Relaxed crystal structures

Sc2TaN3 (Pnma), relaxed in r2SCAN:
{"group": "Pnma", "cell": {"a": 6.268, "b": 4.432, "c": 9.415}, "sites": [["Sc", "4c", 0.1226, 0.25, 0.2473], ["Sc", "4c", 0.1259, 0.25, 0.917], ["Ta", "4c", 0.1257, 0.25, 0.5874], ["N", "4c", 0.3673, 0.25, 0.4199], ["N", "4c", 0.3748, 0.25, 0.75], ["N", "4c", 0.3789, 0.25, 0.0822]]}

Sc2Sn2Ta2N3 (P-3m1), relaxed in r2SCAN:
{"group": "P-3m1", "cell": {"a": 3.115, "c": 16.49}, "sites": [["N", "1a", 0, 0, 0], ["Sc", "2d", "1/3", "2/3", 0.0789], ["N", "2d", "2/3", "1/3", 0.1592], ["Ta", "2c", 0, 0, 0.2355], ["Sn", "2d", "1/3", "2/3", 0.3859]]}

Sc2In2Ta2N3 (P-3m1), relaxed in r2SCAN:
{"group": "P-3m1", "cell": {"a": 3.111, "c": 15.3}, "sites": [["N", "1a", 0, 0, 0], ["Sc", "2d", "1/3", "2/3", 0.0851], ["N", "2d", "2/3", "1/3", 0.1716], ["Ta", "2c", 0, 0, 0.254], ["In", "2d", "1/3", "2/3", 0.4121]]}

In2Hf2Ta2N3 (P-3m1), relaxed in r2SCAN:
{"group": "P-3m1", "cell": {"a": 3.183, "c": 14.937}, "sites": [["N", "1a", 0, 0, 0], ["Hf", "2d", "1/3", "2/3", 0.0916], ["N", "2d", "2/3", "1/3", 0.1727], ["Ta", "2c", 0, 0, 0.2533], ["In", "2d", "1/3", "2/3", 0.4136]]}

Ta7In2C6 (P-3m1), relaxed in r2SCAN:
{"group": "P-3m1", "cell": {"a": 3.158, "c": 22.776}, "sites": [["Ta", "1a", 0, 0, 0], ["C", "2d", "1/3", "2/3", 0.057], ["Ta", "2d", "2/3", "1/3", 0.1118], ["C", "2c", 0, 0, 0.1697], ["Ta", "2d", "1/3", "2/3", 0.2273], ["C", "2d", "2/3", "1/3", 0.2841], ["Ta", "2c", 0, 0, 0.3349], ["In", "2d", "1/3", "2/3", 0.4421]]}

Ta7Tl2C6 (P-3m1), relaxed in r2SCAN:
{"group": "P-3m1", "cell": {"a": 3.167, "c": 23.061}, "sites": [["Ta", "1a", 0, 0, 0], ["C", "2d", "1/3", "2/3", 0.0562], ["Ta", "2d", "2/3", "1/3", 0.1102], ["C", "2c", 0, 0, 0.1673], ["Ta", "2d", "1/3", "2/3", 0.2242], ["C", "2d", "2/3", "1/3", 0.2802], ["Ta", "2c", 0, 0, 0.3299], ["Tl", "2d", "1/3", "2/3", 0.4396]]}

Hf4Ta3Hg2B12 (P-3m1), relaxed in r2SCAN:
{"group": "P-3m1", "cell": {"a": 3.136, "c": 27.364}, "sites": [["Ta", "1a", 0, 0, 0], ["B", "2d", "1/3", "2/3", 0.0602], ["B", "2d", "2/3", "1/3", 0.0602], ["Hf", "2c", 0, 0, 0.1231], ["B", "2d", "1/3", "2/3", 0.1864], ["B", "2d", "2/3", "1/3", 0.1862], ["Ta", "2c", 0, 0, 0.2462], ["B", "2d", "1/3", "2/3", 0.3064], ["B", "2d", "2/3", "1/3", 0.3065], ["Hf", "2c", 0, 0, 0.3663], ["Hg", "2d", "1/3", "2/3", 0.4545]]}

Ti4Ta3Hg2B12 (P-3m1), relaxed in r2SCAN:
{"group": "P-3m1", "cell": {"a": 3.076, "c": 26.478}, "sites": [["Ta", "1a", 0, 0, 0], ["B", "2d", "1/3", "2/3", 0.063], ["B", "2d", "2/3", "1/3", 0.063], ["Ti", "2c", 0, 0, 0.1225], ["B", "2d", "1/3", "2/3", 0.1827], ["B", "2d", "2/3", "1/3", 0.1825], ["Ta", "2c", 0, 0, 0.2454], ["B", "2d", "1/3", "2/3", 0.3086], ["B", "2d", "2/3", "1/3", 0.309], ["Ti", "2c", 0, 0, 0.3641], ["Hg", "2d", "1/3", "2/3", 0.4513]]}

Ti4Ta3Hg2B12 (P-3m1), relaxed in LDA:
{"group": "P-3m1", "cell": {"a": 3.044, "c": 25.981}, "sites": [["Ta", "1a", 0, 0, 0], ["B", "2d", "1/3", "2/3", 0.0634], ["B", "2d", "2/3", "1/3", 0.0634], ["Ti", "2c", 0, 0, 0.1229], ["B", "2d", "1/3", "2/3", 0.1831], ["B", "2d", "2/3", "1/3", 0.1829], ["Ta", "2c", 0, 0, 0.2461], ["B", "2d", "1/3", "2/3", 0.31], ["B", "2d", "2/3", "1/3", 0.3103], ["Ti", "2c", 0, 0, 0.3658], ["Hg", "2d", "1/3", "2/3", 0.4522]]}

Ti4Ta3Hg2B12 (R-3m), relaxed in r2SCAN:
{"group": "R-3m", "cell": {"a": 3.062, "c": 79.809}, "sites": [["Ta", "3a", 0, 0, 0], ["Ti", "6c", 0, 0, 0.0406], ["Ti", "6c", 0, 0, 0.081], ["Ta", "6c", 0, 0, 0.1208], ["Hg", "6c", 0, 0, 0.1825], ["B", "6c", 0, 0, 0.3543], ["B", "6c", 0, 0, 0.3942], ["B", "6c", 0, 0, 0.4342], ["B", "6c", 0, 0, 0.3123], ["B", "6c", 0, 0, 0.2724], ["B", "6c", 0, 0, 0.2324]]}

Ti2Ta5Mo2Hg2B16 (R-3m), relaxed in r2SCAN:
{"group": "R-3m", "cell": {"a": 3.086, "c": 99.079}, "sites": [["Ta", "3a", 0, 0, 0], ["Ta", "6c", 0, 0, 0.0331], ["Ti", "6c", 0, 0, 0.0659], ["Ta", "6c", 0, 0, 0.0988], ["Mo", "6c", 0, 0, 0.1296], ["Hg", "6c", 0, 0, 0.1798], ["B", "6c", 0, 0, 0.35], ["B", "6c", 0, 0, 0.3834], ["B", "6c", 0, 0, 0.4153], ["B", "6c", 0, 0, 0.4488], ["B", "6c", 0, 0, 0.3167], ["B", "6c", 0, 0, 0.2833], ["B", "6c", 0, 0, 0.2514], ["B", "6c", 0, 0, 0.2178]]}

Ta3V6Hg2B16 (R-3m), relaxed in r2SCAN:
{"group": "R-3m", "cell": {"a": 3.029, "c": 95.761}, "sites": [["Ta", "3a", 0, 0, 0], ["V", "6c", 0, 0, 0.033], ["V", "6c", 0, 0, 0.0642], ["V", "6c", 0, 0, 0.0955], ["Ta", "6c", 0, 0, 0.1278], ["Hg", "6c", 0, 0, 0.1802], ["B", "6c", 0, 0, 0.3508], ["B", "6c", 0, 0, 0.382], ["B", "6c", 0, 0, 0.4133], ["B", "6c", 0, 0, 0.4447], ["B", "6c", 0, 0, 0.3159], ["B", "6c", 0, 0, 0.2847], ["B", "6c", 0, 0, 0.2534], ["B", "6c", 0, 0, 0.2219]]}

Ti2Ta5W2Hg2B16 (R-3m), relaxed in r2SCAN:
{"group": "R-3m", "cell": {"a": 3.083, "c": 99.181}, "sites": [["Ta", "3a", 0, 0, 0], ["Ta", "6c", 0, 0, 0.0331], ["Ti", "6c", 0, 0, 0.0659], ["Ta", "6c", 0, 0, 0.0989], ["W", "6c", 0, 0, 0.1297], ["Hg", "6c", 0, 0, 0.1796], ["B", "6c", 0, 0, 0.35], ["B", "6c", 0, 0, 0.3834], ["B", "6c", 0, 0, 0.4152], ["B", "6c", 0, 0, 0.4487], ["B", "6c", 0, 0, 0.3167], ["B", "6c", 0, 0, 0.2833], ["B", "6c", 0, 0, 0.2515], ["B", "6c", 0, 0, 0.2178]]}

Ta3V6Hg2B16 (Immm), relaxed in r2SCAN:
{"group": "Immm", "cell": {"a": 3.007, "b": 3.079, "c": 55.415}, "sites": [["Ta", "2a", 0, 0, 0], ["V", "4j", 0.5, 0, 0.048], ["V", "4i", 0, 0, 0.0946], ["V", "4j", 0.5, 0, 0.141], ["Ta", "4i", 0, 0, 0.1887], ["Hg", "4i", 0, 0, 0.2715], ["B", "4i", 0, 0, 0.4833], ["B", "4j", 0.5, 0, 0.4674], ["B", "4j", 0.5, 0, 0.4364], ["B", "4i", 0, 0, 0.421], ["B", "4i", 0, 0, 0.39], ["B", "4j", 0.5, 0, 0.3746], ["B", "4j", 0.5, 0, 0.3433], ["B", "4i", 0, 0, 0.3279]]}
